Relaxed structures from a DFT study of ZnEt2 adsorbed on bare Al(111)

They can include metastable forms and reference structures, such as a clean host or a free molecule. Learned potentials proposed many of the starting structures, and made any amorphous part.

The free adsorbate (C4H10Zn), relaxed in r2SCAN+rVV10:
15
C4H10Zn
Zn -0.082 0.143 0.067
C 1.393 1.557 -2.022
C 0.01 1.004 -1.658
H 1.396 2.036 -3.006
H 1.734 2.305 -1.302
H 2.152 0.771 -2.047
H -0.317 0.287 -2.419
H -0.732 1.81 -1.68
C -1.251 -1.806 1.905
C -0.171 -0.723 1.79
H -1.099 -2.61 1.182
H -1.263 -2.266 2.898
H -2.251 -1.403 1.728
H -0.331 0.047 2.553
H 0.813 -1.152 2.011

A slab (Al64C4H10Zn), relaxed in r2SCAN+rVV10 with the first 32 atoms held:
79
Lattice="11.281 0 0 -5.6405 9.7697 0 0 0 31" pbc="T T F"
Al 0 1.628 5
Al 2.82 1.628 5
Al 5.641 1.628 5
Al 8.461 1.628 5
Al -1.41 4.071 5
Al 1.41 4.071 5
Al 4.23 4.071 5
Al 7.051 4.071 5
Al -2.82 6.513 5
Al 0 6.513 5
Al 2.82 6.513 5
Al 5.641 6.513 5
Al -4.23 8.956 5
Al -1.41 8.956 5
Al 1.41 8.956 5
Al 4.23 8.956 5
Al 1.41 0.814 7.303
Al 4.23 0.814 7.303
Al 7.051 0.814 7.303
Al 9.871 0.814 7.303
Al 0 3.257 7.303
Al 2.82 3.257 7.303
Al 5.641 3.257 7.303
Al 8.461 3.257 7.303
Al -1.41 5.699 7.303
Al 1.41 5.699 7.303
Al 4.23 5.699 7.303
Al 7.051 5.699 7.303
Al -2.82 8.141 7.303
Al 0 8.141 7.303
Al 2.82 8.141 7.303
Al 5.641 8.141 7.303
Al 8.452 0.008 9.61
Al 11.268 0.004 9.625
Al 1.393 2.438 9.603
Al 4.212 2.449 9.604
Al 7.045 2.443 9.614
Al 9.865 2.443 9.615
Al -2.822 4.891 9.617
Al -0.015 4.892 9.602
Al 2.805 4.893 9.602
Al 5.634 4.897 9.623
Al 1.404 7.332 9.603
Al 4.218 7.345 9.617
Al -1.415 7.358 9.629
Al -0.039 9.752 9.63
Al 7.03 7.342 9.659
Al -2.808 9.746 9.656
Al -0.025 1.64 11.937
Al 2.803 1.641 11.904
Al 5.622 1.645 11.898
Al 8.453 1.642 11.94
Al -1.413 4.073 11.931
Al 1.394 4.082 11.915
Al 4.204 4.082 11.931
Al 7.04 4.079 11.949
Al -2.795 6.51 11.903
Al -0.005 6.53 11.906
Al 2.795 6.524 11.92
Al 1.401 8.965 11.897
Al 4.191 8.977 11.941
Al 5.576 6.516 11.955
Al -4.261 8.975 11.982
Al -1.411 8.967 12.536
Zn 7.023 7.267 13.975
C -1.252 9.046 14.548
H -0.191 9.214 14.769
H 3.786 1.335 14.937
H -1.48 8.042 14.925
H 2.466 0.179 15.06
C 3.533 0.32 15.26
H 7.688 4.687 15.539
H -2.14 5.673 15.587
C 7.296 6.81 15.864
C -3.134 5.552 16.025
H 3.666 0.284 16.346
H 6.308 6.676 16.313
H -3.52 7.669 16.356
H -2.992 5.291 17.08

A slab (Al64C4H10Zn), relaxed in r2SCAN+rVV10 with the first 32 atoms held:
79
Lattice="11.281 0 0 -5.6405 9.7697 0 0 0 31" pbc="T T F"
Al 0 1.628 5
Al 2.82 1.628 5
Al 5.641 1.628 5
Al 8.461 1.628 5
Al -1.41 4.071 5
Al 1.41 4.071 5
Al 4.23 4.071 5
Al 7.051 4.071 5
Al -2.82 6.513 5
Al 0 6.513 5
Al 2.82 6.513 5
Al 5.641 6.513 5
Al -4.23 8.956 5
Al -1.41 8.956 5
Al 1.41 8.956 5
Al 4.23 8.956 5
Al 1.41 0.814 7.303
Al 4.23 0.814 7.303
Al 7.051 0.814 7.303
Al 9.871 0.814 7.303
Al 0 3.257 7.303
Al 2.82 3.257 7.303
Al 5.641 3.257 7.303
Al 8.461 3.257 7.303
Al -1.41 5.699 7.303
Al 1.41 5.699 7.303
Al 4.23 5.699 7.303
Al 7.051 5.699 7.303
Al -2.82 8.141 7.303
Al 0 8.141 7.303
Al 2.82 8.141 7.303
Al 5.641 8.141 7.303
Al 2.804 0.01 9.597
Al 8.459 0.002 9.625
Al 11.265 0.003 9.612
Al 7.057 2.449 9.604
Al -1.412 2.455 9.634
Al 1.392 2.456 9.621
Al 4.212 2.454 9.599
Al -2.815 4.925 9.645
Al 2.8 4.892 9.622
Al 5.623 4.896 9.599
Al -4.207 7.313 9.631
Al -1.446 7.306 9.638
Al 1.402 7.328 9.623
Al 4.221 7.339 9.614
Al -0.003 9.765 9.606
Al -0.01 4.887 9.663
Al 2.812 1.634 11.922
Al 5.63 1.634 11.908
Al 8.451 1.631 11.947
Al 4.221 4.073 11.923
Al 7.03 4.086 11.888
Al 5.62 6.515 11.898
Al -0.024 6.551 11.933
Al -4.245 8.97 11.887
Al -1.441 8.964 11.893
Al 1.4 8.963 11.947
Al -0.007 1.622 11.959
Al -1.444 4.071 11.974
Al 1.437 4.051 11.954
Al 2.816 6.518 11.959
Al 4.215 8.961 11.951
Al -2.847 6.522 12.524
Zn 0.029 4.868 13.985
C -2.994 6.637 14.536
H -3.663 7.478 14.754
H 6.79 5.102 14.931
H -2.007 6.933 14.912
H 8.446 4.521 15.059
C 7.798 5.382 15.254
H 2.118 6.384 15.667
H 0.647 7.344 15.713
C 0.302 5.195 15.9
C 1.13 6.457 16.131
H 0.797 4.316 16.322
H 7.762 5.52 16.34
H -0.68 5.273 16.373
H 1.288 6.649 17.198

A slab (Al64C4H10Zn), relaxed in r2SCAN+rVV10 with the first 32 atoms held:
79
Lattice="11.281 0 0 -5.6405 9.7697 0 0 0 31" pbc="T T F"
Al 0 1.628 5
Al 2.82 1.628 5
Al 5.641 1.628 5
Al 8.461 1.628 5
Al -1.41 4.071 5
Al 1.41 4.071 5
Al 4.23 4.071 5
Al 7.051 4.071 5
Al -2.82 6.513 5
Al 0 6.513 5
Al 2.82 6.513 5
Al 5.641 6.513 5
Al -4.23 8.956 5
Al -1.41 8.956 5
Al 1.41 8.956 5
Al 4.23 8.956 5
Al 1.41 0.814 7.303
Al 4.23 0.814 7.303
Al 7.051 0.814 7.303
Al 9.871 0.814 7.303
Al 0 3.257 7.303
Al 2.82 3.257 7.303
Al 5.641 3.257 7.303
Al 8.461 3.257 7.303
Al -1.41 5.699 7.303
Al 1.41 5.699 7.303
Al 4.23 5.699 7.303
Al 7.051 5.699 7.303
Al -2.82 8.141 7.303
Al 0 8.141 7.303
Al 2.82 8.141 7.303
Al 5.641 8.141 7.303
Al -0.004 0.008 9.617
Al 2.81 0.001 9.621
Al 5.623 0.002 9.606
Al 8.449 0.011 9.602
Al 4.222 2.449 9.599
Al -1.416 2.455 9.612
Al 1.398 2.456 9.619
Al 7.044 2.451 9.607
Al -2.828 4.897 9.614
Al -0.013 4.894 9.614
Al 2.817 4.897 9.637
Al 5.629 4.892 9.631
Al -1.424 7.335 9.618
Al 1.397 7.333 9.597
Al 4.219 7.327 9.634
Al 7.039 7.331 9.627
Al -0.006 1.646 11.944
Al 2.805 1.62 11.924
Al 5.641 1.623 11.915
Al 8.456 1.641 11.933
Al -1.416 4.084 11.947
Al 7.061 4.072 11.919
Al -0.03 6.528 11.919
Al -1.425 8.961 11.949
Al 1.392 8.978 11.91
Al 4.22 8.985 11.915
Al 4.244 4.034 11.964
Al 1.411 4.083 11.959
Al -2.834 6.517 11.955
Al 5.622 6.525 11.988
Al 2.78 6.563 11.967
Al -4.243 8.959 11.953
Zn 3.681 5.391 14.079
H 2.449 7.745 14.533
H 4.697 2.949 14.565
H 6.63 4.557 14.913
H 0.665 5.976 14.923
C 4.559 3.897 15.091
C 2.67 6.818 15.066
C 5.874 4.384 15.687
C 1.41 6.228 15.686
H 3.409 7.075 15.837
H 3.813 3.711 15.874
H 1.618 5.311 16.244
H 5.755 5.326 16.23
H 6.298 3.656 16.388
H 0.932 6.928 16.379

A slab (Al64C4H10Zn), relaxed in r2SCAN+rVV10 with the first 32 atoms held:
79
Lattice="11.281 0 0 -5.6405 9.7697 0 0 0 31" pbc="T T F"
Al 0 1.628 5
Al 2.82 1.628 5
Al 5.641 1.628 5
Al 8.461 1.628 5
Al -1.41 4.071 5
Al 1.41 4.071 5
Al 4.23 4.071 5
Al 7.051 4.071 5
Al -2.82 6.513 5
Al 0 6.513 5
Al 2.82 6.513 5
Al 5.641 6.513 5
Al -4.23 8.956 5
Al -1.41 8.956 5
Al 1.41 8.956 5
Al 4.23 8.956 5
Al 1.41 0.814 7.303
Al 4.23 0.814 7.303
Al 7.051 0.814 7.303
Al 9.871 0.814 7.303
Al 0 3.257 7.303
Al 2.82 3.257 7.303
Al 5.641 3.257 7.303
Al 8.461 3.257 7.303
Al -1.41 5.699 7.303
Al 1.41 5.699 7.303
Al 4.23 5.699 7.303
Al 7.051 5.699 7.303
Al -2.82 8.141 7.303
Al 0 8.141 7.303
Al 2.82 8.141 7.303
Al 5.641 8.141 7.303
Al 2.804 0.011 9.597
Al 8.46 0.003 9.625
Al 11.265 0.003 9.612
Al 7.058 2.45 9.604
Al -1.411 2.456 9.635
Al 1.392 2.457 9.621
Al 4.212 2.454 9.599
Al -2.814 4.925 9.646
Al 2.799 4.892 9.623
Al 5.623 4.896 9.598
Al -4.207 7.313 9.631
Al -1.446 7.307 9.635
Al 1.402 7.329 9.622
Al 4.221 7.339 9.614
Al -0.003 9.766 9.606
Al -0.009 4.887 9.664
Al 2.811 1.635 11.922
Al 5.63 1.635 11.908
Al 8.452 1.632 11.947
Al 4.22 4.073 11.923
Al 7.031 4.086 11.887
Al 5.619 6.514 11.897
Al -0.026 6.556 11.925
Al -4.245 8.97 11.887
Al -1.442 8.966 11.892
Al 1.4 8.965 11.946
Al -0.007 1.621 11.958
Al -1.44 4.072 11.978
Al 1.435 4.051 11.958
Al 2.814 6.519 11.959
Al 4.214 8.961 11.951
Al -2.847 6.522 12.522
Zn 0.04 4.893 13.985
C -3 6.631 14.533
H -3.674 7.469 14.751
H 6.79 5.089 14.924
H -2.016 6.932 14.913
H 8.449 4.515 15.051
C 7.797 5.372 15.248
H 1.992 6.622 15.626
H 0.442 7.447 15.663
C 0.291 5.279 15.892
C 1.005 6.614 16.095
H 0.864 4.457 16.329
H 7.76 5.507 16.334
H -0.693 5.279 16.37
H 1.15 6.84 17.157

A slab (Al64C4H10Zn), relaxed in r2SCAN+rVV10 with the first 32 atoms held:
79
Lattice="11.281 0 0 -5.6405 9.7697 0 0 0 31" pbc="T T F"
Al 0 1.628 5
Al 2.82 1.628 5
Al 5.641 1.628 5
Al 8.461 1.628 5
Al -1.41 4.071 5
Al 1.41 4.071 5
Al 4.23 4.071 5
Al 7.051 4.071 5
Al -2.82 6.513 5
Al 0 6.513 5
Al 2.82 6.513 5
Al 5.641 6.513 5
Al -4.23 8.956 5
Al -1.41 8.956 5
Al 1.41 8.956 5
Al 4.23 8.956 5
Al 1.41 0.814 7.303
Al 4.23 0.814 7.303
Al 7.051 0.814 7.303
Al 9.871 0.814 7.303
Al 0 3.257 7.303
Al 2.82 3.257 7.303
Al 5.641 3.257 7.303
Al 8.461 3.257 7.303
Al -1.41 5.699 7.303
Al 1.41 5.699 7.303
Al 4.23 5.699 7.303
Al 7.051 5.699 7.303
Al -2.82 8.141 7.303
Al 0 8.141 7.303
Al 2.82 8.141 7.303
Al 5.641 8.141 7.303
Al 0.006 0.04 9.646
Al 5.62 0.007 9.622
Al 8.444 0.011 9.599
Al -1.387 2.428 9.631
Al 1.375 2.421 9.637
Al 4.223 2.444 9.622
Al 7.042 2.454 9.614
Al -0.016 4.895 9.597
Al 2.818 4.881 9.607
Al 5.64 4.887 9.625
Al 8.445 4.888 9.612
Al -4.231 7.34 9.634
Al -1.428 7.341 9.621
Al 1.392 7.339 9.599
Al 4.238 7.334 9.604
Al 2.811 0.002 9.663
Al 8.441 1.629 11.898
Al 2.797 1.667 11.929
Al -1.424 4.085 11.888
Al 1.38 4.08 11.892
Al 4.221 4.079 11.947
Al -0.008 6.519 11.922
Al 2.81 6.519 11.908
Al 5.632 6.516 11.947
Al 1.401 8.958 11.923
Al 4.211 8.97 11.888
Al 5.636 1.633 11.959
Al 7.035 4.075 11.951
Al -2.826 6.506 11.959
Al -1.383 8.935 11.955
Al -4.261 8.956 11.976
Al -0.026 1.637 12.522
Zn -2.786 9.763 13.985
C -0.168 1.748 14.534
H -0.844 2.583 14.755
H 9.632 0.199 14.934
H 0.817 2.054 14.908
H 5.653 9.404 15.055
C 10.638 0.488 15.253
H 4.948 1.528 15.641
H 3.477 2.489 15.684
C 3.133 0.342 15.895
C 3.963 1.606 16.109
H 10.606 0.625 16.339
H -2.012 9.237 16.327
H 2.152 0.427 16.37
H 4.126 1.809 17.173

A slab (Al64C4H10Zn), relaxed in r2SCAN+rVV10 with the first 32 atoms held:
79
Lattice="11.281 0 0 -5.6405 9.7697 0 0 0 31" pbc="T T F"
Al 0 1.628 5
Al 2.82 1.628 5
Al 5.641 1.628 5
Al 8.461 1.628 5
Al -1.41 4.071 5
Al 1.41 4.071 5
Al 4.23 4.071 5
Al 7.051 4.071 5
Al -2.82 6.513 5
Al 0 6.513 5
Al 2.82 6.513 5
Al 5.641 6.513 5
Al -4.23 8.956 5
Al -1.41 8.956 5
Al 1.41 8.956 5
Al 4.23 8.956 5
Al 1.41 0.814 7.303
Al 4.23 0.814 7.303
Al 7.051 0.814 7.303
Al 9.871 0.814 7.303
Al 0 3.257 7.303
Al 2.82 3.257 7.303
Al 5.641 3.257 7.303
Al 8.461 3.257 7.303
Al -1.41 5.699 7.303
Al 1.41 5.699 7.303
Al 4.23 5.699 7.303
Al 7.051 5.699 7.303
Al -2.82 8.141 7.303
Al 0 8.141 7.303
Al 2.82 8.141 7.303
Al 5.641 8.141 7.303
Al 0.003 0 9.619
Al 2.804 0.013 9.608
Al 5.624 0.014 9.588
Al 8.46 0.006 9.612
Al -1.404 2.453 9.64
Al 4.207 2.45 9.612
Al 7.04 2.456 9.605
Al 2.812 4.88 9.62
Al 5.628 4.895 9.609
Al 8.442 4.898 9.603
Al -1.394 7.316 9.623
Al 1.375 7.309 9.624
Al 4.225 7.332 9.613
Al 7.041 7.338 9.607
Al 1.397 2.456 9.654
Al 0 4.919 9.683
Al 0.005 1.575 11.949
Al 5.625 1.644 11.919
Al 8.449 1.639 11.942
Al -1.479 4.106 11.909
Al 4.228 4.067 11.933
Al 7.017 4.084 11.927
Al -2.841 6.527 11.899
Al 2.806 6.514 11.91
Al 5.629 6.518 11.937
Al 4.222 8.946 11.941
Al -4.233 8.952 11.936
Al -1.423 8.974 11.879
Al 1.391 8.966 11.885
Al 2.816 1.63 11.958
Al 1.426 4.079 11.991
Al -0.022 6.507 12.513
Zn -0.047 3.205 13.969
C -0.08 6.686 14.527
H -0.493 7.68 14.737
H -0.826 5.969 14.889
H 1.989 7.233 14.95
H 1.669 5.509 15.093
C 1.24 6.5 15.269
H 9.191 1.573 15.597
H 8.597 3.228 15.601
C -0.522 3.069 15.865
C 9.332 2.557 16.053
H 0.201 2.397 16.336
H -0.39 4.053 16.324
H 1.118 6.613 16.351
H 9.073 2.459 17.113

A slab (Al64C4H10Zn), relaxed in r2SCAN+rVV10 with the first 32 atoms held:
79
Lattice="11.281 0 0 -5.6405 9.7697 0 0 0 31" pbc="T T F"
Al 0 1.628 5
Al 2.82 1.628 5
Al 5.641 1.628 5
Al 8.461 1.628 5
Al -1.41 4.071 5
Al 1.41 4.071 5
Al 4.23 4.071 5
Al 7.051 4.071 5
Al -2.82 6.513 5
Al 0 6.513 5
Al 2.82 6.513 5
Al 5.641 6.513 5
Al -4.23 8.956 5
Al -1.41 8.956 5
Al 1.41 8.956 5
Al 4.23 8.956 5
Al 1.41 0.814 7.303
Al 4.23 0.814 7.303
Al 7.051 0.814 7.303
Al 9.871 0.814 7.303
Al 0 3.257 7.303
Al 2.82 3.257 7.303
Al 5.641 3.257 7.303
Al 8.461 3.257 7.303
Al -1.41 5.699 7.303
Al 1.41 5.699 7.303
Al 4.23 5.699 7.303
Al 7.051 5.699 7.303
Al -2.82 8.141 7.303
Al 0 8.141 7.303
Al 2.82 8.141 7.303
Al 5.641 8.141 7.303
Al 2.797 0.011 9.598
Al 11.266 0.003 9.607
Al 1.394 2.45 9.609
Al 4.213 2.446 9.603
Al 7.046 2.44 9.611
Al 9.866 2.446 9.614
Al -2.821 4.925 9.623
Al 0.002 4.896 9.623
Al 2.802 4.902 9.613
Al 5.62 4.892 9.587
Al -4.212 7.319 9.623
Al 4.212 7.335 9.608
Al -0.003 9.759 9.638
Al 2.822 9.766 9.621
Al -1.438 7.308 9.68
Al 1.393 7.332 9.66
Al -0.01 1.637 11.938
Al 5.626 1.63 11.94
Al 8.466 1.642 11.941
Al 2.79 1.653 11.925
Al -1.417 4.086 11.912
Al 1.412 4.079 11.936
Al 4.21 4.075 11.918
Al 7.033 4.083 11.884
Al 5.619 6.514 11.877
Al -4.256 8.967 11.898
Al -1.484 8.999 11.889
Al 4.232 8.959 11.938
Al 0.006 6.506 12.006
Al 2.823 6.515 11.959
Al 1.462 8.975 11.961
Al -2.827 6.537 12.515
Zn -0.005 8.263 13.975
C -3.019 6.497 14.527
H 7.191 6.381 14.734
H -2.751 7.494 14.894
H -2.511 4.419 14.958
H -1.147 5.524 15.09
C -2.222 5.428 15.27
H 3.488 0.145 15.483
H 4.955 1.112 15.462
C -0.331 8.761 15.844
C 4.469 0.264 15.953
H -0.821 7.919 16.342
H 0.644 8.894 16.323
H -2.374 5.486 16.353
H 4.295 0.549 16.996

The free adsorbate (C4H10Zn), relaxed in r2SCAN+rVV10:
15
C4H10Zn
Zn -0.004 -0.004 -0.438
C 2.495 -1.287 0.371
C 1.204 -1.509 -0.428
H 3.147 -2.165 0.345
H 3.075 -0.447 -0.018
H 2.291 -1.072 1.422
H 0.668 -2.379 -0.035
H 1.448 -1.76 -1.467
C -2.489 1.293 0.39
C -1.211 1.501 -0.433
H -2.268 1.092 1.44
H -3.14 2.172 0.362
H -3.077 0.449 0.021
H -1.471 1.738 -1.471
H -0.668 2.377 -0.061

A slab (Al64C4H10Zn), relaxed in rev-vdW-DF2 with the first 32 atoms held:
79
Lattice="11.4311 0 0 -5.7155 9.8996 0 0 0 31.4123" pbc="T T F"
Al 0 1.65 5.066
Al 2.857 1.65 5.066
Al 5.716 1.65 5.066
Al 8.573 1.65 5.066
Al -1.429 4.125 5.066
Al 1.429 4.125 5.066
Al 4.286 4.125 5.066
Al 7.145 4.125 5.066
Al -2.857 6.6 5.066
Al 0 6.6 5.066
Al 2.857 6.6 5.066
Al 5.716 6.6 5.066
Al -4.286 9.075 5.066
Al -1.429 9.075 5.066
Al 1.429 9.075 5.066
Al 4.286 9.075 5.066
Al 1.429 0.825 7.4
Al 4.286 0.825 7.4
Al 7.145 0.825 7.4
Al 10.002 0.825 7.4
Al 0 3.3 7.4
Al 2.858 3.3 7.4
Al 5.716 3.3 7.4
Al 8.573 3.3 7.4
Al -1.429 5.775 7.4
Al 1.429 5.775 7.4
Al 4.286 5.775 7.4
Al 7.145 5.775 7.4
Al -2.857 8.249 7.4
Al 0 8.249 7.4
Al 2.858 8.249 7.4
Al 5.716 8.249 7.4
Al 8.583 0 9.729
Al -1.415 2.475 9.742
Al 4.296 2.465 9.721
Al 7.161 2.47 9.732
Al 0.004 4.947 9.741
Al -2.845 4.953 9.742
Al 1.432 7.419 9.717
Al -5.698 9.895 9.75
Al 0.001 9.888 9.736
Al 1.435 2.474 9.751
Al 2.872 4.949 9.76
Al 5.726 4.947 9.76
Al -4.278 7.418 9.764
Al -1.427 7.423 9.751
Al 4.298 7.412 9.761
Al -2.849 9.887 9.757
Al 0.03 1.645 12.119
Al 2.879 1.62 12.099
Al 5.757 1.618 12.082
Al 8.606 1.641 12.099
Al -1.396 4.116 12.114
Al 1.469 4.116 12.124
Al 4.345 4.055 12.11
Al 7.195 4.106 12.08
Al -2.833 6.583 12.131
Al 0.01 6.591 12.082
Al 2.853 6.63 12.119
Al -4.26 9.059 12.137
Al -1.404 9.059 12.129
Al 1.448 9.074 12.072
Al 4.313 9.084 12.079
Al 5.743 6.593 12.171
Zn 3.809 5.445 14.269
H 2.607 7.843 14.637
H 4.718 2.945 14.685
H 6.771 4.43 15.004
H 0.758 6.119 15.031
C 4.662 3.89 15.248
C 2.788 6.921 15.211
C 6.029 4.277 15.808
C 1.492 6.38 15.813
H 3.518 7.184 15.998
H 3.927 3.727 16.058
H 5.991 5.211 16.39
H 1.661 5.472 16.412
H 6.436 3.494 16.472
H 1.007 7.122 16.472

A slab (Al64C4H10Zn), relaxed in vdW-DF2 with the first 32 atoms held:
79
Lattice="11.5698 0 0 -5.7849 10.0198 0 0 0 31.7936" pbc="T T F"
Al 0 1.67 5.128
Al 2.892 1.67 5.128
Al 5.785 1.67 5.128
Al 8.678 1.67 5.128
Al -1.446 4.175 5.128
Al 1.446 4.175 5.128
Al 4.338 4.175 5.128
Al 7.231 4.175 5.128
Al -2.892 6.68 5.128
Al 0 6.68 5.128
Al 2.892 6.68 5.128
Al 5.785 6.68 5.128
Al -4.338 9.185 5.128
Al -1.446 9.185 5.128
Al 1.446 9.185 5.128
Al 4.338 9.185 5.128
Al 1.446 0.835 7.49
Al 4.338 0.835 7.49
Al 7.231 0.835 7.49
Al 10.124 0.835 7.49
Al 0 3.34 7.49
Al 2.892 3.34 7.49
Al 5.785 3.34 7.49
Al 8.678 3.34 7.49
Al -1.446 5.845 7.49
Al 1.446 5.845 7.49
Al 4.338 5.845 7.49
Al 7.231 5.845 7.49
Al -2.892 8.349 7.49
Al 0 8.349 7.49
Al 2.892 8.349 7.49
Al 5.785 8.349 7.49
Al 7.259 2.487 9.849
Al -1.422 2.486 9.87
Al 1.469 2.479 9.866
Al 4.357 2.487 9.865
Al -2.869 4.998 9.866
Al 0.016 4.997 9.861
Al 2.918 4.994 9.854
Al 5.807 5.001 9.871
Al -4.317 7.502 9.885
Al -1.428 7.501 9.877
Al 1.465 7.504 9.867
Al 4.367 7.503 9.87
Al -5.759 10.001 9.879
Al -2.873 10.001 9.882
Al 0.022 9.998 9.863
Al 2.918 10.002 9.873
Al 5.827 1.638 12.234
Al 1.479 4.146 12.229
Al 7.268 4.146 12.245
Al 2.926 6.657 12.248
Al 0.038 1.642 12.286
Al 2.93 1.641 12.295
Al 8.716 1.641 12.274
Al -1.412 4.145 12.275
Al 4.377 4.146 12.275
Al -2.858 6.651 12.294
Al 0.034 6.654 12.277
Al 5.82 6.65 12.303
Al -4.303 9.157 12.307
Al -1.409 9.158 12.29
Al 1.484 9.158 12.285
Al 4.376 9.158 12.29
H 5.539 1.924 15.293
H 1.149 4.148 15.349
H 2.933 6.003 15.327
H 7.333 3.769 15.381
Zn 4.236 3.956 16.122
H 7.854 2.311 16.221
C 5.666 2.564 16.174
C 7.111 3.117 16.233
C 1.358 4.779 16.219
C 2.8 5.341 16.191
H 0.61 5.581 16.22
H 5.473 1.927 17.044
H 7.282 3.704 17.139
H 1.181 4.168 17.108
H 2.98 5.957 17.079

The free adsorbate (C4H10Zn), relaxed in rev-vdW-DF2:
15
C4H10Zn
Zn -0.096 0.168 0.079
C 1.406 1.543 -2.045
C 0.006 1.04 -1.66
H 1.411 2.027 -3.035
H 1.789 2.281 -1.324
H 2.14 0.724 -2.085
H -0.363 0.329 -2.419
H -0.712 1.877 -1.663
C -1.24 -1.833 1.908
C -0.194 -0.711 1.815
H -1.044 -2.638 1.184
H -1.256 -2.297 2.908
H -2.257 -1.464 1.71
H -0.398 0.062 2.575
H 0.808 -1.106 2.053

The free adsorbate (C4H10Zn), relaxed in vdW-DF2:
15
C4H10Zn
Zn -0.099 0.172 0.081
C 1.425 1.563 -2.079
C 0.01 1.065 -1.694
H 1.428 2.045 -3.062
H 1.806 2.292 -1.36
H 2.145 0.742 -2.12
H -0.358 0.358 -2.445
H -0.696 1.902 -1.689
C -1.254 -1.862 1.938
C -0.203 -0.727 1.853
H -1.049 -2.658 1.218
H -1.27 -2.321 2.932
H -2.263 -1.495 1.736
H -0.416 0.041 2.604
H 0.792 -1.117 2.088

A slab (Al64C4H10Zn), relaxed in rev-vdW-DF2 with the first 32 atoms held:
79
Lattice="11.4311 0 0 -5.7155 9.8996 0 0 0 31.4123" pbc="T T F"
Al 0 1.65 5.066
Al 2.857 1.65 5.066
Al 5.716 1.65 5.066
Al 8.573 1.65 5.066
Al -1.429 4.125 5.066
Al 1.429 4.125 5.066
Al 4.286 4.125 5.066
Al 7.145 4.125 5.066
Al -2.857 6.6 5.066
Al 0 6.6 5.066
Al 2.857 6.6 5.066
Al 5.716 6.6 5.066
Al -4.286 9.075 5.066
Al -1.429 9.075 5.066
Al 1.429 9.075 5.066
Al 4.286 9.075 5.066
Al 1.429 0.825 7.4
Al 4.286 0.825 7.4
Al 7.145 0.825 7.4
Al 10.002 0.825 7.4
Al 0 3.3 7.4
Al 2.858 3.3 7.4
Al 5.716 3.3 7.4
Al 8.573 3.3 7.4
Al -1.429 5.775 7.4
Al 1.429 5.775 7.4
Al 4.286 5.775 7.4
Al 7.145 5.775 7.4
Al -2.857 8.249 7.4
Al 0 8.249 7.4
Al 2.858 8.249 7.4
Al 5.716 8.249 7.4
Al 8.581 0 9.735
Al -1.416 2.466 9.745
Al 1.431 2.454 9.73
Al 4.29 2.471 9.739
Al 7.16 2.466 9.746
Al 0.004 4.945 9.726
Al 2.862 4.944 9.73
Al 1.442 7.418 9.729
Al 4.292 7.433 9.742
Al -1.416 7.451 9.748
Al -2.843 4.95 9.751
Al 5.726 4.952 9.76
Al -4.291 7.435 9.816
Al -5.708 9.894 9.752
Al -2.828 9.862 9.782
Al -0.023 9.87 9.751
Al 0.014 1.639 12.105
Al 2.886 1.62 12.074
Al 5.73 1.643 12.065
Al 8.6 1.654 12.108
Al -1.392 4.113 12.096
Al 1.449 4.109 12.073
Al 4.289 4.109 12.113
Al 7.17 4.12 12.134
Al -2.777 6.591 12.073
Al 0.026 6.614 12.064
Al 2.854 6.59 12.08
Al 5.658 6.583 12.127
Al 1.441 9.071 12.054
Al 4.269 9.085 12.093
Al -4.27 9.078 12.179
Al -1.37 9.07 12.774
Zn 7.122 7.314 14.16
C -1.205 9.145 14.789
H -0.134 9.312 15.005
H 3.909 1.321 15.153
H -1.44 8.135 15.169
H 2.579 0.157 15.295
C 3.655 0.302 15.492
H 7.861 4.693 15.676
H -2.122 5.711 15.728
C 7.438 6.812 16.053
C -3.118 5.564 16.178
H 6.448 6.653 16.508
H 3.791 0.281 16.587
H -3.535 7.679 16.554
H -2.958 5.282 17.233

A slab (Al64C4H10Zn), relaxed in vdW-DF2 with the first 32 atoms held:
79
Lattice="11.5698 0 0 -5.7849 10.0198 0 0 0 31.7936" pbc="T T F"
Al 0 1.67 5.128
Al 2.892 1.67 5.128
Al 5.785 1.67 5.128
Al 8.678 1.67 5.128
Al -1.446 4.175 5.128
Al 1.446 4.175 5.128
Al 4.338 4.175 5.128
Al 7.231 4.175 5.128
Al -2.892 6.68 5.128
Al 0 6.68 5.128
Al 2.892 6.68 5.128
Al 5.785 6.68 5.128
Al -4.338 9.185 5.128
Al -1.446 9.185 5.128
Al 1.446 9.185 5.128
Al 4.338 9.185 5.128
Al 1.446 0.835 7.49
Al 4.338 0.835 7.49
Al 7.231 0.835 7.49
Al 10.124 0.835 7.49
Al 0 3.34 7.49
Al 2.892 3.34 7.49
Al 5.785 3.34 7.49
Al 8.678 3.34 7.49
Al -1.446 5.845 7.49
Al 1.446 5.845 7.49
Al 4.338 5.845 7.49
Al 7.231 5.845 7.49
Al -2.892 8.349 7.49
Al 0 8.349 7.49
Al 2.892 8.349 7.49
Al 5.785 8.349 7.49
Al -1.423 2.494 9.843
Al 1.464 2.461 9.847
Al 0.017 4.998 9.828
Al -1.426 7.537 9.839
Al 1.47 7.497 9.844
Al -5.762 10.001 9.848
Al -0.005 9.99 9.833
Al 2.906 10.014 9.833
Al 4.359 2.482 9.888
Al 7.259 2.508 9.862
Al -2.872 5.032 9.874
Al 2.913 4.981 9.855
Al 5.807 5.023 9.918
Al 4.358 7.502 9.859
Al -2.869 9.975 9.883
Al -4.338 7.539 10.05
Al 0.059 1.605 12.237
Al 5.84 1.639 12.236
Al 8.75 1.688 12.226
Al 1.489 4.108 12.216
Al -1.362 4.164 12.215
Al 2.885 6.642 12.222
Al 0.053 6.725 12.201
Al 1.477 9.189 12.191
Al 4.324 9.19 12.196
Al 2.973 1.52 12.277
Al 4.344 4.106 12.321
Al 7.294 4.184 12.311
Al -2.72 6.71 12.275
Al 5.69 6.648 12.397
Al -4.287 9.106 12.506
Al -1.238 9.212 13.245
Zn 7.199 7.174 14.491
C -1.075 9.217 15.265
H -0.021 9.415 15.494
H -1.277 8.2 15.62
H 4.025 1.24 15.704
H 2.749 0.029 15.819
H -1.922 5.743 15.945
C 3.811 0.211 16.012
H 8.311 4.595 15.968
C -2.862 5.494 16.448
C 7.703 6.663 16.394
H 6.772 6.404 16.904
H -3.462 7.558 16.873
H 3.958 0.159 17.096
H -2.614 5.227 17.482
